Relaxed point defects in Cd4ZnO5 (Cmc21)

Each is one defect in a periodic cell, named by the atoms that it adds and removes. Nearby atoms may have rearranged, and its site needn't be the most stable one. Unless it was free, the lattice is the bulk crystal's, which may come from another functional.

One O vacancy (Cd32O39Zn8, charge +2), relaxed in r2SCAN:
79
Lattice="-9.0048 3.0797 5.4708 9.0048 3.0797 5.4708 0 12.3189 0" pbc="T T T"
Zn 0.006 4.056 0.011
O 0.031 2.254 0.793
O 0.037 8.419 0.76
Cd -3.54 2.077 2.742
Cd 1.637 5.169 2.718
Cd -3.536 8.077 2.706
Cd 3.502 8.131 2.705
Zn 0.001 8.258 2.723
Cd 1.666 11.242 2.717
Zn -0.059 2.101 2.752
Cd 3.167 2.233 2.828
Cd -1.703 5.05 2.781
Cd -1.618 11.319 2.767
O -3.572 10.285 2.985
O -1.599 7.214 3.197
O 3.596 4.26 3.262
O 1.594 7.264 3.288
O 3.521 10.276 3.299
O 1.506 13.34 3.328
O -5.373 13.373 3.305
O -1.654 13.429 3.282
O -3.603 4.164 3.382
O 0.032 3.9 3.515
O -0.008 10.052 3.493
Cd -3.531 10.302 5.292
Cd -1.679 7.225 5.417
Cd 5.486 7.246 5.444
Cd -7.3 10.299 5.444
Cd -7.303 4.139 5.49
Zn 0.008 4.054 5.472
Cd 3.526 4.22 5.499
Cd 7.318 4.189 5.504
Cd -5.466 7.199 5.483
Cd 1.673 7.214 5.51
Zn -0.01 10.212 5.455
Cd 3.481 10.264 5.538
Zn -8.986 13.295 5.481
Cd -5.435 13.387 5.532
Cd -1.722 13.41 5.502
Cd -3.546 4.139 5.585
Cd 7.381 10.247 5.553
Cd 1.643 13.332 5.559
O 3.577 14.35 5.837
O -3.573 8.192 5.898
O -5.387 11.233 5.943
O -1.64 11.242 5.901
O 5.43 11.231 5.852
Cd 5.496 13.389 5.893
O 7.422 14.347 5.947
O -1.612 5.085 6.028
O 1.584 5.077 6.046
O 5.424 5.121 6.004
O 3.585 8.134 6.016
O 7.406 8.119 6.036
O -7.383 8.157 5.969
O 1.579 11.207 6.034
O -7.377 14.316 5.966
O -5.418 5.085 6.175
O -0.026 8.411 6.238
O -3.582 14.359 6.205
O -0.024 14.582 6.244
Cd -3.528 8.273 8.122
Cd -1.633 11.221 8.128
Cd -1.349 5.294 8.17
Cd 3.516 8.135 8.228
Zn 0.008 8.29 8.199
Zn 0.007 14.411 8.197
Cd 3.496 14.376 8.162
Cd 1.764 5.086 8.267
Cd 1.69 11.252 8.259
Cd -3.515 13.959 8.362
O 1.571 7.223 8.743
O -1.649 7.312 8.742
O 3.581 10.27 8.726
O -3.564 10.386 8.7
O 1.624 13.408 8.683
O -1.535 13.352 8.781
O 0.001 10.063 8.99
O 0.009 16.206 8.982

One Zn vacancy (Cd32O40Zn7, charge -1, atomic moments summing to 0.9 μB), loosely relaxed in r2SCAN:
79
Lattice="-9.0048 3.0797 5.4708 9.0048 3.0797 5.4708 0 12.3189 0" pbc="T T T"
Zn 0 10.201 0.01
O 0.003 2.348 0.577
O 0 8.402 0.797
Cd -3.607 2.049 2.722
Cd 3.602 2.049 2.723
Cd -1.656 5.023 2.71
Cd 1.656 5.025 2.711
Cd -3.534 8.105 2.752
Cd 3.534 8.107 2.753
Zn 0 8.177 2.756
Cd -1.687 11.151 2.753
Cd 1.683 11.156 2.752
O -1.836 13.245 3.125
O 1.822 13.254 3.129
O -3.601 4.179 3.24
O 3.602 4.18 3.238
O -3.631 10.234 3.236
O 3.627 10.24 3.234
O -1.618 7.194 3.275
O 1.619 7.196 3.276
O 0 9.979 3.524
O 0.001 4.079 3.637
Cd -1.622 13.43 5.263
Cd 1.621 13.429 5.271
Cd -3.472 4.149 5.473
Zn 0 4.099 5.536
Cd 3.473 4.15 5.473
Cd -1.665 7.197 5.506
Cd 1.665 7.197 5.507
Cd -5.46 7.252 5.504
Cd 5.461 7.252 5.501
Zn 0 10.205 5.494
Cd -7.314 10.327 5.477
Cd -3.508 10.296 5.465
Cd 3.509 10.296 5.464
Cd 7.315 10.326 5.477
Cd -5.418 13.386 5.531
Cd 5.419 13.386 5.53
Cd -7.323 4.141 5.708
Cd 7.328 4.142 5.719
O -5.364 5.112 5.948
O 5.366 5.112 5.945
O -1.596 11.279 5.925
O 1.596 11.278 5.926
O -7.39 8.194 5.96
O -3.551 8.176 6.037
O 3.553 8.176 6.034
O 7.393 8.191 5.959
O -5.402 11.236 5.995
O 5.403 11.235 5.993
O -7.382 14.269 5.978
O -3.515 14.334 5.987
O 3.516 14.334 5.987
O 7.382 14.268 5.978
O -1.606 5.095 6.12
O 1.607 5.095 6.118
O -0.001 14.571 6.218
O 0 8.414 6.302
Cd -1.698 11.319 8.146
Cd 1.7 11.319 8.148
Cd -3.516 14.355 8.212
Zn -0.001 14.413 8.172
Cd 3.517 14.355 8.212
Cd -1.665 5.154 8.346
Cd 1.664 5.152 8.344
Cd -3.475 8.181 8.288
Cd 3.478 8.181 8.285
Zn 0 8.274 8.305
O -3.546 10.328 8.736
O 3.547 10.326 8.739
O -1.598 13.42 8.737
O 1.597 13.421 8.736
O -3.545 16.464 8.776
O 3.541 16.462 8.778
O -1.588 7.27 8.873
O 1.589 7.269 8.867
O 0 10.147 8.907
O -0.002 16.189 8.991
Zn 0.002 10.283 10.873

One interstitial Cd atom (Cd33O40Zn8, charge +2), relaxed in r2SCAN:
81
Lattice="-9.0048 3.0797 5.4708 9.0048 3.0797 5.4708 0 12.3189 0" pbc="T T T"
Zn -0.061 4.097 0.085
O -0.01 2.271 0.771
O -0.054 8.436 0.83
Cd 3.545 8.094 2.524
Cd 3.467 2.047 2.614
Cd -3.47 2.112 2.746
Zn -0.025 2.05 2.723
Cd -1.765 11.208 2.701
Cd 1.593 11.299 2.679
Cd -1.623 5.049 2.783
Cd 1.695 5.103 2.826
Zn 0.095 8.284 2.793
O 3.526 10.262 2.917
O -3.653 10.143 3.22
O -1.619 13.337 3.24
O 1.617 13.403 3.25
O 3.6 4.121 3.308
O -3.556 4.226 3.318
O 1.691 7.254 3.275
O -1.351 7.13 3.445
O -5.369 13.574 3.368
O 0.05 3.835 3.513
Cd -3.258 7.964 3.529
O -0.03 10.098 3.528
Cd 3.432 10.054 5.094
Cd 5.547 13.598 5.198
Cd -7.337 4.177 5.439
Cd 7.359 4.159 5.419
Cd 5.497 7.167 5.423
Cd 1.672 13.431 5.442
Zn 0.051 4.014 5.472
Cd 1.767 7.161 5.509
Cd -5.546 7.306 5.531
Cd -7.429 10.304 5.483
Zn 0.08 10.282 5.481
Cd -3.457 10.358 5.548
O 5.243 11.359 5.525
Zn -8.991 13.288 5.463
Cd -1.678 13.386 5.464
Cd 3.564 4.053 5.551
Cd -3.513 4.159 5.556
Cd 7.207 10.362 5.596
Cd -5.448 13.503 5.638
Cd -1.448 7.155 5.747
O -5.434 11.251 5.731
O -5.435 5.167 5.862
O -3.502 8.136 5.873
O -7.434 14.368 5.941
O -1.542 5.023 5.989
O 1.656 5.026 6.006
O 5.447 5.046 5.983
O 3.647 8.142 6.029
O -7.445 8.188 6.045
O 7.34 8.208 6.026
O -1.538 11.249 6.032
O 1.779 11.266 6.034
O 7.418 14.337 5.954
O -3.513 14.35 6.069
O 3.634 14.2 6.211
O 0.168 8.498 6.269
O 0.012 14.543 6.259
Cd 3.938 12.126 7.128
Cd -1.572 5.041 8.199
Cd 1.709 5.158 8.245
Cd -3.525 8.111 8.19
Zn 0.04 8.278 8.229
Cd 3.585 8.272 8.249
Zn 0.021 14.376 8.215
Cd 1.471 11.205 8.285
Cd -1.734 11.323 8.263
Cd -3.503 14.356 8.314
O -3.589 16.561 8.495
O -1.574 7.211 8.628
O -3.601 10.259 8.638
Cd 3.503 14.555 8.589
O 1.663 7.307 8.693
O 3.617 10.495 8.678
O 1.652 13.348 8.709
O -1.574 13.416 8.828
O 0.082 16.179 8.979
O -0.119 10.034 9.061

One interstitial Zn atom (Cd32O40Zn9, charge +2), relaxed in r2SCAN:
81
Lattice="-9.0048 3.0797 5.4708 9.0048 3.0797 5.4708 0 12.3189 0" pbc="T T T"
Zn -0.025 4.089 0.04
Zn 0.009 10.217 0.005
O -0.002 2.267 0.752
O -0.084 8.442 0.828
Cd 3.468 2.044 2.572
Cd 3.561 8.169 2.595
Zn -0.01 2.038 2.709
Cd -1.593 5.014 2.711
Cd -1.808 11.211 2.684
Cd 1.597 11.284 2.732
Cd -3.48 2.13 2.772
Zn 0.094 8.271 2.787
Cd 1.748 5.055 2.87
O 3.557 10.313 3.043
O 1.704 7.233 3.223
O -3.682 10.126 3.249
O -1.621 13.341 3.217
O -3.571 4.28 3.251
O 1.631 13.407 3.257
O -5.397 13.553 3.298
O 3.63 4.056 3.418
O 0.05 3.82 3.515
O -1.311 7.072 3.45
Cd -3.199 7.933 3.48
O -0.078 10.086 3.492
Cd 5.539 13.521 5.205
Cd 3.489 10.214 5.255
Cd -7.329 4.175 5.42
Cd 7.346 4.166 5.421
Cd 5.478 7.146 5.394
Cd -5.559 7.325 5.399
Cd -1.651 13.362 5.44
Zn 0.05 3.996 5.474
Cd -3.514 4.194 5.483
Cd 1.781 7.159 5.464
Zn 0.01 10.244 5.45
Cd 1.698 13.411 5.459
Cd -7.446 10.273 5.584
Cd -3.498 10.318 5.597
Cd 7.182 10.36 5.6
Cd -5.48 13.513 5.576
Cd 3.578 3.954 5.661
Cd -1.457 7.113 5.749
O -5.431 5.197 5.825
O -3.516 8.09 5.848
O -5.456 11.273 5.77
O 1.657 11.248 5.94
O 5.26 11.401 5.933
O 7.395 14.34 5.936
O -3.526 14.36 5.934
O -1.548 4.984 6.02
O 1.672 5.009 5.979
O 5.432 5.036 6.006
O 3.647 8.176 5.957
O 7.348 8.188 5.954
O -1.585 11.236 6.04
O -7.437 14.375 5.98
O -7.42 8.148 6.092
O 0.156 8.46 6.238
O 0.019 14.525 6.277
O 3.651 14.016 6.351
Zn 4.172 12.271 7.3
Cd -1.604 5.06 8.227
Cd 1.687 5.195 8.214
Cd -3.553 8.084 8.178
Zn 0.051 8.306 8.204
Cd 3.58 8.353 8.168
Cd 1.513 11.296 8.153
Cd -3.508 14.351 8.159
Zn -0.019 14.408 8.241
Cd -1.708 11.323 8.285
O 3.659 10.653 8.52
O -3.608 16.521 8.518
O -1.566 7.237 8.625
O -3.589 10.241 8.595
O 1.691 7.345 8.674
Cd 3.422 14.517 8.683
O -1.638 13.446 8.835
O 1.561 13.374 8.816
O -0.032 10.077 9.015
O 0.075 16.219 8.986

O in place of one Cd atom (Cd31O41Zn8, charge -2), loosely relaxed in r2SCAN:
80
Lattice="-9.0048 3.0797 5.4708 9.0048 3.0797 5.4708 0 12.3189 0" pbc="T T T"
Zn -0.051 4.075 0.037
O -0.047 2.245 0.743
O -0.014 8.413 0.763
Cd 3.636 1.959 2.318
Zn 0.03 2.075 2.694
O -3.655 4.097 2.674
Cd 1.694 5.077 2.743
Cd -3.578 8.227 2.725
Zn 0.006 8.256 2.733
Cd -1.696 11.235 2.708
Cd 1.688 11.258 2.745
Cd -3.536 1.982 2.968
Cd -1.78 5.091 3.042
Cd 3.511 8.179 2.965
O 1.702 13.423 3.134
O 3.575 4.024 3.171
O -1.646 7.333 3.188
O 1.561 7.202 3.318
O -3.59 10.347 3.325
O 3.599 10.359 3.283
O -5.463 13.321 3.336
O -1.543 13.35 3.259
O 0.036 3.851 3.501
O -0.001 10.074 3.502
O 5.392 7.238 3.551
Cd 1.757 13.329 5.342
Zn 0.229 3.916 5.431
Cd 3.645 4.005 5.4
Cd -7.428 4.094 5.406
O -2.305 5.246 5.351
Cd -1.872 7.434 5.411
Cd 5.464 13.341 5.416
Cd 7.29 4.111 5.501
Cd -5.459 7.246 5.453
Zn -0.021 10.219 5.475
Cd 7.299 10.239 5.547
Cd 3.518 10.271 5.533
Cd -3.589 10.49 5.544
Cd -1.608 13.355 5.492
O -5.563 5.104 5.626
Cd 1.572 7.133 5.584
Cd -7.328 10.271 5.552
Cd -5.532 13.385 5.564
Cd 5.417 7.186 5.846
O -3.56 14.093 5.886
O 1.79 4.978 5.962
O -7.414 8.136 5.992
O 3.419 8.179 6.036
O 1.578 11.24 5.976
O 5.41 11.243 5.984
O 3.593 14.228 6.047
O -7.47 14.3 5.993
O 7.375 14.271 5.956
O 5.423 4.953 6.109
O -0.995 5.258 6.14
O 7.43 8.169 6.145
O -3.711 8.368 6.094
O -1.599 11.215 6.089
O -0.097 8.421 6.224
O -5.504 11.258 6.19
O 0.11 14.48 6.252
Cd -3.523 14.368 8.039
Cd 1.701 5.049 8.181
Cd -1.731 5.098 8.202
Zn -0.096 8.245 8.189
Cd 1.6 11.25 8.207
Cd 3.488 14.303 8.241
Zn -0.005 14.373 8.225
Cd -3.595 8.25 8.311
Cd -1.777 11.262 8.323
Cd 3.489 8.161 8.424
O 1.498 7.186 8.632
O -1.692 7.237 8.738
O 3.537 10.367 8.673
O -3.602 16.463 8.694
O -1.635 13.416 8.763
O 1.586 13.368 8.798
O -0.017 16.201 8.934
O -0.056 10.043 8.994
Zn -0.027 16.341 10.895

O in place of one Cd atom (Cd31O41Zn8, charge -1, atomic moments summing to 0.9 μB), relaxed in r2SCAN:
80
Lattice="-9.0048 3.0797 5.4708 9.0048 3.0797 5.4708 0 12.3189 0" pbc="T T T"
Zn -0.012 4.087 0.014
O -0.032 2.264 0.733
O -0.053 8.4 0.771
Cd 3.614 1.987 2.399
Cd -1.695 11.231 2.641
Zn 0.021 2.067 2.684
O -3.578 4.142 2.701
Cd -3.559 8.188 2.741
Zn 0 8.249 2.734
Cd 1.678 11.242 2.747
Cd -1.685 5.142 2.843
Cd 1.719 5.082 2.775
Cd 3.529 8.2 2.862
Cd -3.52 2.023 3.04
O 1.684 13.414 3.132
O 3.627 10.373 3.217
O -1.54 13.331 3.233
O 3.568 4.032 3.278
O 1.588 7.224 3.285
O -1.623 7.307 3.32
O -3.573 10.322 3.291
O 5.374 13.36 3.267
O 0.012 3.867 3.48
O 5.37 7.261 3.55
O -0.023 10.064 3.495
O -2.264 5.312 5.347
Cd 1.796 13.29 5.336
Zn 0.222 3.818 5.392
Cd 7.281 10.287 5.41
Cd -7.387 4.105 5.455
Cd 3.569 4.062 5.516
Cd 7.267 4.172 5.538
Cd -5.467 7.226 5.493
Cd 1.658 7.182 5.536
Cd -1.863 7.598 5.484
Zn -0.001 10.212 5.466
Cd 3.557 10.249 5.459
Cd -3.599 10.479 5.507
Cd -1.595 13.272 5.475
Cd 5.409 13.336 5.477
Cd -5.535 13.418 5.513
Cd -7.353 10.261 5.556
O -5.489 5.078 5.688
O -3.537 14.145 5.731
Cd 5.422 7.203 5.836
O 1.614 11.199 5.949
O 7.368 14.291 5.863
O 1.622 5.018 5.955
O -7.4 8.136 6.035
O 7.44 8.209 6.023
O 5.416 11.23 6.016
O -7.473 14.295 5.994
O 5.39 4.992 6.139
O 3.459 8.199 6.105
O -1.604 11.149 6.095
O -5.51 11.282 6.099
O 3.564 14.268 6.088
O -1.414 4.741 6.22
O -3.734 8.367 6.151
O -0.032 8.4 6.246
O 0.121 14.413 6.223
Cd -3.529 14.423 7.898
Cd 1.677 5.078 8.192
Zn -0.034 8.267 8.223
Cd 1.65 11.246 8.177
Zn -0.002 14.351 8.193
Cd -1.773 11.242 8.33
Cd 3.484 14.3 8.29
Cd -3.622 8.261 8.377
Cd -1.744 5.139 8.498
Cd 3.529 8.159 8.463
O 1.534 7.199 8.684
O -1.672 7.286 8.729
O 3.556 10.359 8.734
O -1.673 13.425 8.651
O 3.532 16.429 8.747
O 1.573 13.353 8.805
O -0.013 16.178 8.919
O -0.021 10.068 8.978
Zn -0.011 16.325 10.894

O in place of one Cd atom (Cd31O41Zn8, charge +1, atomic moments summing to 0.9 μB), loosely relaxed in r2SCAN:
80
Lattice="-9.0048 3.0797 5.4708 9.0048 3.0797 5.4708 0 12.3189 0" pbc="T T T"
O 0.028 8.405 0.72
O 0.062 2.232 0.777
O -3.583 4.16 2.559
Cd -3.547 2.009 2.708
Zn -0.013 2.094 2.746
Cd 1.687 5.086 2.686
Cd -3.55 8.145 2.684
Zn -0.01 8.28 2.694
Cd -1.676 5.113 2.834
Cd 1.627 11.257 2.755
Cd 3.563 1.921 2.935
Cd 3.584 8.15 2.908
Cd -1.689 11.305 2.875
O 3.595 4.087 3.11
O 3.595 10.359 3.129
O 1.595 7.226 3.167
O -1.617 7.276 3.219
O -3.608 10.287 3.227
O -5.388 7.156 3.343
O 1.598 13.393 3.275
O 5.472 7.208 3.413
O -5.406 13.41 3.388
O -1.641 13.459 3.395
O 0.036 3.895 3.482
O -0.009 10.052 3.549
O 5.494 13.474 3.457
Cd -7.369 4.077 5.42
Zn 0.034 4.083 5.438
Cd 3.543 4.15 5.381
Cd 1.607 7.204 5.412
Cd 3.485 10.345 5.411
O -4.046 3.961 5.544
Cd 7.376 4.095 5.455
Zn -8.964 7.122 5.456
Cd -1.694 7.234 5.451
Cd -3.541 10.263 5.469
Zn -0.015 10.25 5.515
Cd 7.349 10.277 5.455
Cd 1.669 13.377 5.525
Cd -5.349 7.116 5.555
Cd -7.254 10.255 5.573
Cd -5.567 13.343 5.584
Cd -1.635 13.432 5.592
Cd 5.524 7.218 5.67
Cd 5.521 13.449 5.686
O 3.51 8.204 5.774
O 5.454 4.983 5.918
O -1.503 5.13 5.886
O -7.281 8.062 5.92
O 5.421 11.245 5.899
O -5.19 4.683 6.043
O 1.654 5.072 5.969
O 7.517 8.188 5.992
O -1.657 11.295 6.002
O -7.45 14.317 6.008
O 3.557 14.351 6.002
O -3.554 8.169 6.078
O -5.366 11.268 6.107
O 1.594 11.255 6.052
O 7.458 14.329 6.135
O -3.975 15.005 6.082
O -0.015 8.437 6.229
O 0.017 14.625 6.276
Cd -1.714 5.077 8.042
Cd 3.498 8.186 8.05
Cd 1.7 5.082 8.194
Zn 0.009 8.241 8.184
Cd 3.509 14.38 8.24
Cd -3.469 8.18 8.32
Cd -1.679 11.233 8.266
Cd 1.738 11.258 8.299
Zn 0.04 14.435 8.254
Cd -3.518 14.453 8.445
O -1.627 13.423 8.616
O -1.551 7.188 8.717
O 1.643 7.238 8.707
O 1.619 13.404 8.798
O 0.028 10.04 8.957
O -0.02 16.258 8.956
Zn -0.039 16.372 10.916

O in place of one Zn atom (Cd32O41Zn7, charge -2), loosely relaxed in r2SCAN:
80
Lattice="-9.0048 3.0797 5.4708 9.0048 3.0797 5.4708 0 12.3189 0" pbc="T T T"
O 0.055 2.386 0.36
O 0.008 8.395 0.807
Cd 3.693 2.146 2.648
Cd -1.666 10.941 2.618
Cd -1.56 5.009 2.685
Cd 1.68 5.011 2.735
Cd -3.496 8.029 2.676
Cd 3.552 8.077 2.749
O -1.067 13.098 2.726
Cd -3.764 2.182 2.773
Zn 0.04 8.125 2.765
Cd 1.629 11.167 2.791
O 1.972 13.256 2.953
O -3.641 10.162 3.151
O 3.589 10.209 3.217
O 3.66 4.237 3.262
O -3.547 4.273 3.263
O -1.595 7.176 3.295
O 1.653 7.177 3.327
O 5.456 7.248 3.346
O -2.387 13.004 3.516
O 0.043 4.025 3.642
O 0.012 9.909 3.573
Cd 1.566 13.517 5.04
Cd -3.476 10.314 5.363
Cd 3.482 10.278 5.443
Cd 7.343 10.354 5.4
Zn 0.021 4.131 5.541
Cd -3.414 4.209 5.509
Cd 3.518 4.171 5.481
Cd -1.615 7.231 5.528
Cd -5.439 7.332 5.457
Zn 0.012 10.196 5.534
Cd -7.281 10.363 5.464
Cd 5.341 13.376 5.48
Cd 1.691 7.215 5.563
Cd 5.495 7.254 5.567
Cd -5.458 13.389 5.574
Cd -1.689 13.396 5.554
Cd -7.293 4.161 5.823
Cd 7.396 4.153 5.846
O 1.595 11.353 5.809
O -5.32 5.188 5.867
O 7.428 8.237 5.932
O 5.404 11.214 5.915
O 7.324 14.217 5.859
O 3.456 14.34 5.937
O 5.397 5.116 6.045
O -3.517 8.21 6.026
O -7.347 8.252 5.993
O -5.352 11.231 5.996
O -1.594 11.226 5.999
O -7.418 14.263 6.006
O -3.591 14.407 6.029
O 1.646 5.099 6.127
O 3.585 8.187 6.097
O -1.556 5.135 6.171
O 0.023 14.57 6.184
O 0.039 8.422 6.384
Cd 1.728 11.398 8.026
Zn 0.035 14.421 8.137
Cd -1.704 11.288 8.215
Cd 3.545 14.369 8.159
Cd -3.411 8.21 8.271
Cd -3.581 14.368 8.257
Cd -1.637 5.195 8.416
Cd 1.639 5.17 8.353
Cd 3.479 8.225 8.36
Zn 0.041 8.307 8.439
O -1.608 13.443 8.647
O 3.546 10.388 8.694
O 1.625 13.455 8.739
O -3.52 16.482 8.733
O 0.082 10.234 8.847
O 3.484 16.439 8.82
O -1.569 7.299 8.926
O 1.633 7.256 8.906
O 0.008 16.17 8.981
Zn 0.068 10.352 10.834
Zn -0.004 16.353 10.936

O in place of one Zn atom (Cd32O41Zn7, charge -1, atomic moments summing to 0.9 μB), loosely relaxed in r2SCAN:
80
Lattice="-9.0048 3.0797 5.4708 9.0048 3.0797 5.4708 0 12.3189 0" pbc="T T T"
Zn 0 10.213 0.023
O 0.002 2.32 0.266
O -0.027 8.406 0.804
O -0.983 13.157 2.645
Cd 3.667 2.116 2.657
Cd 1.65 4.969 2.735
Cd -1.575 5.074 2.668
Cd -3.508 8.088 2.728
Cd -1.665 10.89 2.715
Cd -3.765 2.202 2.768
Zn 0.036 8.137 2.76
Cd 3.523 8.088 2.831
Cd 1.683 11.176 2.805
O 1.898 13.292 2.985
O -3.563 4.295 3.21
O -3.635 10.247 3.244
O 3.631 4.21 3.266
O 1.621 7.144 3.306
O -1.606 7.22 3.3
O 5.442 7.208 3.32
O 3.618 10.224 3.268
O -5.461 13.352 3.358
O -2.005 13.32 3.529
O -0.015 3.964 3.58
O 0.051 9.933 3.58
Cd 1.611 13.51 5.104
Cd -3.438 4.21 5.447
Cd -5.482 7.272 5.427
Cd 7.327 10.359 5.362
Zn 0.025 4.11 5.479
Cd 3.509 4.159 5.479
Cd -1.613 7.24 5.529
Cd 1.672 7.199 5.542
Cd 5.489 7.234 5.548
Cd -7.299 10.336 5.547
Cd -3.537 10.284 5.475
Cd 3.508 10.305 5.499
Cd 5.395 13.396 5.487
Cd 7.324 4.131 5.61
Zn 0.038 10.2 5.554
Cd -5.457 13.372 5.584
Cd -7.312 4.144 5.785
Cd -1.652 13.376 5.809
O -5.342 5.145 5.889
O 7.411 8.237 5.901
O 1.604 11.361 5.851
O -7.37 8.204 5.99
O -3.557 8.155 5.97
O 3.575 8.176 6.032
O -1.609 11.203 5.974
O 5.427 11.25 5.962
O -7.401 14.26 6.028
O 3.504 14.337 5.964
O 7.354 14.26 6.006
O -3.568 14.393 5.977
O -1.566 5.115 6.077
O 1.635 5.084 6.111
O 5.398 5.091 6.061
O -5.387 11.238 6.071
O 0.083 14.6 6.237
O 0.045 8.422 6.369
Cd 1.706 11.422 8.07
Cd -3.468 8.183 8.205
Cd -1.715 11.253 8.233
Cd -3.594 14.395 8.236
Cd 3.514 14.352 8.174
Zn 0.06 14.457 8.196
Cd 1.675 5.14 8.333
Cd -1.632 5.157 8.286
Cd 3.454 8.231 8.289
Zn 0.051 8.297 8.428
O -1.614 13.441 8.578
O 3.538 10.386 8.661
O -3.512 16.497 8.748
O -1.595 7.268 8.785
O 0.074 10.217 8.844
O 1.619 13.469 8.813
O 1.64 7.231 8.877
O -0.001 16.212 9.016
Zn 0.037 10.318 10.844

O in place of one Zn atom (Cd32O41Zn7, charge +1, atomic moments summing to 0.9 μB), loosely relaxed in r2SCAN:
80
Lattice="-9.0048 3.0797 5.4708 9.0048 3.0797 5.4708 0 12.3189 0" pbc="T T T"
Zn -0.009 10.224 0.009
O 0.006 2.285 0.528
O -0.005 8.414 0.75
Cd -1.673 5.101 2.667
Cd 1.686 5.107 2.699
Zn -0.001 8.187 2.717
Cd -1.659 11.123 2.692
Cd 1.657 11.121 2.73
Cd 3.451 2.078 2.816
Cd -3.535 8.186 2.766
Cd 3.544 8.158 2.797
O 0.086 1.664 2.926
Cd -3.592 2.114 2.903
O -1.629 7.242 3.237
O 3.603 10.338 3.215
O -3.58 4.222 3.305
O 3.578 4.176 3.314
O 1.62 7.248 3.26
O -3.576 10.349 3.262
O 1.328 13.311 3.348
O -5.421 13.369 3.295
O -1.05 13.267 3.367
O -0.008 9.992 3.519
O -0.002 4.129 3.57
Cd 7.307 10.321 5.431
Cd -7.33 4.133 5.457
Zn 0.001 4.122 5.474
Cd -3.539 4.238 5.539
Cd 3.546 4.2 5.539
Cd 7.313 4.159 5.512
Cd -5.496 7.197 5.464
Cd -1.666 7.199 5.46
Cd 1.664 7.205 5.489
Cd 5.493 7.169 5.49
Zn -0.006 10.203 5.484
Cd -7.312 10.317 5.453
Cd -3.537 10.29 5.501
Cd 3.557 10.297 5.465
Cd -5.489 13.355 5.525
Cd 5.46 13.373 5.454
Cd -1.624 13.386 5.646
Cd 1.648 13.382 5.66
O -3.552 14.349 5.812
O -3.59 8.144 5.943
O -7.391 8.186 5.942
O 3.596 8.156 5.933
O 7.392 8.186 5.91
O 1.618 11.229 5.941
O 3.564 14.342 5.919
O -5.42 11.239 6.03
O -1.61 11.243 5.969
O 5.426 11.264 6.003
O -7.405 14.321 6.006
O 7.375 14.323 5.977
O -5.469 5.081 6.093
O -1.614 5.093 6.071
O 1.627 5.089 6.054
O 5.449 5.07 6.188
O -0.011 8.412 6.248
O 0.011 14.651 6.282
Cd -3.538 14.374 8.11
Cd -3.533 8.153 8.165
Cd 3.521 8.195 8.161
Zn -0.01 8.254 8.22
Cd -1.702 11.252 8.226
Cd 1.69 11.26 8.197
Cd 3.542 14.347 8.181
Zn -0.004 14.453 8.248
Cd -1.718 5.124 8.276
Cd 1.669 5.102 8.258
O -1.638 13.421 8.647
O 1.623 7.25 8.697
O -1.626 7.258 8.75
O -3.574 10.27 8.734
O 3.577 10.313 8.71
O 1.614 13.414 8.675
O -3.665 16.473 8.694
O 0.005 10.089 8.919
O -0.027 16.243 9.002
Zn 0.009 10.258 10.894

Cd in place of one O atom (Cd33O39Zn8, charge +2), relaxed in r2SCAN:
80
Lattice="-9.0048 3.0797 5.4708 9.0048 3.0797 5.4708 0 12.3189 0" pbc="T T T"
Zn 0.123 4.114 0.085
O 0.063 2.295 0.777
O 0.002 8.462 0.785
Cd -3.525 2.035 2.669
Zn 0.076 2.11 2.731
Cd -1.639 5.162 2.681
Cd -3.532 8.23 2.692
Cd -1.698 11.276 2.714
Cd 1.726 11.286 2.732
Cd 3.695 2.021 2.829
Cd 1.706 5.062 2.824
Zn -0.083 8.319 2.758
O -3.571 4.186 3.135
Cd 3.305 8.13 3.126
O 3.757 10.411 3.183
O -1.587 13.432 3.184
O 1.706 13.436 3.247
O 3.638 4.15 3.294
O -5.368 7.215 3.274
O -1.658 7.274 3.281
O -3.615 10.359 3.259
O 1.427 7.195 3.359
O -0.039 3.907 3.52
O 0.009 10.135 3.534
Cd -3.516 4.153 5.341
Cd 5.46 13.492 5.328
Cd -7.269 4.194 5.445
Cd -3.545 10.206 5.43
Cd 7.315 10.404 5.427
Cd -5.563 13.477 5.387
Cd -1.599 13.484 5.367
Zn -0.036 4.098 5.489
Cd 3.524 4.213 5.533
Cd 7.368 4.202 5.517
Cd -5.453 7.181 5.515
Cd -1.719 7.203 5.511
Cd 5.515 7.33 5.512
Zn -0.065 10.311 5.507
Cd 3.525 10.424 5.452
Zn 8.962 13.339 5.468
Cd 1.696 13.42 5.47
Cd 1.543 7.238 5.618
Cd -7.239 10.386 5.6
O 3.525 8.233 5.786
O 5.444 5.185 5.906
O 7.475 8.246 5.89
O 5.42 11.372 5.938
O 1.577 5.094 6.001
O 1.581 11.284 6.016
O -7.449 14.372 5.977
O 3.596 14.374 5.979
O 7.352 14.361 5.966
O -5.357 5.053 6.076
O -1.655 5.067 6.07
O -7.305 8.237 6.064
O -3.593 8.162 6.087
O -1.706 11.36 6.133
O -3.582 14.334 6.107
O -5.319 11.389 6.22
O -0.108 8.511 6.281
O 0.026 14.608 6.259
Cd -3.571 12.44 7.359
Cd 3.524 8.213 8.086
Cd 1.587 5.076 8.23
Zn 0.003 8.233 8.235
Cd 1.805 11.342 8.243
Zn -0.076 14.431 8.216
Cd 3.479 14.357 8.197
Cd -1.883 5.111 8.293
Cd -3.516 8.316 8.304
Cd -1.358 11.235 8.431
Cd -3.575 15.065 8.359
O -1.821 13.48 8.629
O -1.625 7.245 8.745
O 1.646 7.232 8.668
O -3.531 10.536 8.699
O 3.566 16.509 8.668
O 1.543 13.459 8.828
O -0.134 16.247 8.968
O 0.226 10.006 9.061
